Relaxed crystal structures

SmMn2Si2 (I4/mmm), relaxed in r2SCAN:
{"group": "I4/mmm", "cell": {"a": 4.084, "c": 10.432}, "sites": [["Sm", "2a", 0, 0, 0], ["Mn", "4d", 0, 0.5, 0.25], ["Si", "4e", 0, 0, 0.3838]]}
